Relaxed crystal structures

Sr3Ga3N5 (P-1), relaxed in HSE06:
{"group": "P-1", "cell": {"a": 5.925, "b": 7.199, "c": 8.681, "alpha": 108.39, "beta": 103.43, "gamma": 95.33}, "sites": [["Sr", "2i", 0.157, 0.1542, 0.2025], ["Sr", "2i", 0.1663, 0.362, 0.8728], ["Sr", "2i", 0.3193, 0.9117, 0.6092], ["Ga", "2i", 0.2086, 0.4549, 0.5685], ["Ga", "2i", 0.3782, 0.621, 0.285], ["Ga", "2i", 0.4089, 0.8154, 0.9729], ["N", "2i", 0.1144, 0.5534, 0.3824], ["N", "2i", 0.2467, 0.7216, 0.11], ["N", "2i", 0.2658, 0.0267, 0.9062], ["N", "2i", 0.3389, 0.2127, 0.5271], ["N", "2i", 0.4547, 0.6093, 0.7766]]}

Ba3Ga3N5 (P-1), relaxed in HSE06:
{"group": "P-1", "cell": {"a": 6.037, "b": 7.569, "c": 8.91, "alpha": 108.72, "beta": 101.88, "gamma": 95.77}, "sites": [["Ba", "2i", 0.1574, 0.1623, 0.2106], ["Ba", "2i", 0.1698, 0.3594, 0.8749], ["Ba", "2i", 0.3172, 0.9187, 0.6102], ["Ga", "2i", 0.2069, 0.4653, 0.5738], ["Ga", "2i", 0.3889, 0.6143, 0.2874], ["Ga", "2i", 0.4123, 0.8181, 0.9765], ["N", "2i", 0.1232, 0.5506, 0.387], ["N", "2i", 0.275, 0.7211, 0.1219], ["N", "2i", 0.2756, 0.0218, 0.9169], ["N", "2i", 0.3321, 0.2318, 0.5386], ["N", "2i", 0.4444, 0.6104, 0.7782]]}

Zn3Al3N5 (R3m), relaxed in HSE06:
{"group": "R3m", "cell": {"a": 3.24, "c": 39.816}, "sites": [["Zn", "3a", 0, 0, 0.6947], ["Zn", "3a", 0, 0, 0.2005], ["Zn", "3a", 0, 0, 0.3123], ["Al", "3a", 0, 0, 0.0896], ["Al", "3a", 0, 0, 0.8165], ["Al", "3a", 0, 0, 0.9166], ["N", "3a", 0, 0, 0.0029], ["N", "3a", 0, 0, 0.7454], ["N", "3a", 0, 0, 0.1383], ["N", "3a", 0, 0, 0.8661], ["N", "3a", 0, 0, 0.2608]]}

Ba3Ga3N5 (C2/c), relaxed in HSE06:
{"group": "C2/c", "cell": {"a": 16.752, "b": 8.315, "c": 11.639, "beta": 109.8}, "sites": [["Ba", "4e", 0, 0.1545, 0.25], ["Ba", "4e", 0, 0.6612, 0.25], ["Ba", "8f", 0.1886, 0.4097, 0.3848], ["Ba", "8f", 0.2062, 0.1254, 0.8385], ["Ga", "8f", 0.0792, 0.0676, 0.998], ["Ga", "8f", 0.0795, 0.4358, 0.0565], ["Ga", "8f", 0.0978, 0.2447, 0.5502], ["N", "8f", 0.0301, 0.3979, 0.4209], ["N", "8f", 0.0447, 0.0736, 0.6173], ["N", "8f", 0.1369, 0.2686, 0.0026], ["N", "8f", 0.1517, 0.1033, 0.4614], ["N", "8f", 0.1561, 0.4085, 0.674]]}

Y3Mg3N5 (P63/mmc), relaxed in HSE06:
{"group": "P6_3/mmc", "cell": {"a": 3.455, "c": 28.918}, "sites": [["Y", "2a", 0, 0, 0], ["Y", "4f", "2/3", "1/3", 0.0975], ["Mg", "4f", "1/3", "2/3", 0.1788], ["Mg", "2b", 0, 0, 0.25], ["N", "4f", "1/3", "2/3", 0.0487], ["N", "4e", 0, 0, 0.1459], ["N", "2c", "1/3", "2/3", 0.25]]}

Zn3Ga3N5 (P2/m), relaxed in HSE06:
{"group": "P2/m", "cell": {"a": 5.682, "b": 3.266, "c": 13.89, "beta": 97.97}, "sites": [["Zn", "2m", 0.6912, 0, 0.069], ["Zn", "2n", 0.1895, 0.5, 0.0711], ["Zn", "2n", 0.3098, 0.5, 0.4112], ["Ga", "2m", 0.0814, 0, 0.254], ["Ga", "2n", 0.5894, 0.5, 0.2513], ["Ga", "2m", 0.8029, 0, 0.4328], ["N", "1a", 0, 0, 0], ["N", "1e", 0.5, 0.5, 0], ["N", "2m", 0.7412, 0, 0.2155], ["N", "2n", 0.2401, 0.5, 0.2201], ["N", "2m", 0.1255, 0, 0.4107], ["N", "2n", 0.6435, 0.5, 0.3968]]}

Mg3Ga3N5 (P21/c), relaxed in HSE06:
{"group": "P2_1/c", "cell": {"a": 13.776, "b": 6.652, "c": 5.726, "beta": 97.93}, "sites": [["Mg", "4e", 0.0695, 0.627, 0.439], ["Mg", "4e", 0.0753, 0.1227, 0.4429], ["Mg", "4e", 0.4103, 0.1181, 0.5536], ["Ga", "4e", 0.2595, 0.6324, 0.8302], ["Ga", "4e", 0.2613, 0.1191, 0.8444], ["Ga", "4e", 0.4367, 0.6343, 0.5632], ["N", "4e", -0.002, 0.6251, 0.7501], ["N", "4e", 0.22, 0.6257, 0.4891], ["N", "4e", 0.2314, 0.1232, 0.4946], ["N", "4e", 0.4059, 0.6374, 0.8734], ["N", "4e", 0.4105, 0.1123, 0.902]]}
